Relaxed surfaces of MoS2 (P63/mmc)

Miller indices refer to the conventional cell with roughly a = 3.2 Å, c = 12.3 Å. A slab's termination, or an adsorbate's site, needn't be the most stable one. Unless it was free, the lattice is the bulk crystal's, which may come from another functional.

A (0001) slab (2 Mo and 4 S atoms), relaxed in r2SCAN+rVV10:
6
Lattice="3.173 0 0 -1.5865 2.7479 0 0 0 23.9091" pbc="T T F"
S 1.587 0.916 7.29
Mo 0 1.832 8.846
S 1.587 0.916 10.401
S 0 1.832 13.508
Mo 1.587 0.916 15.063
S 0 1.832 16.619
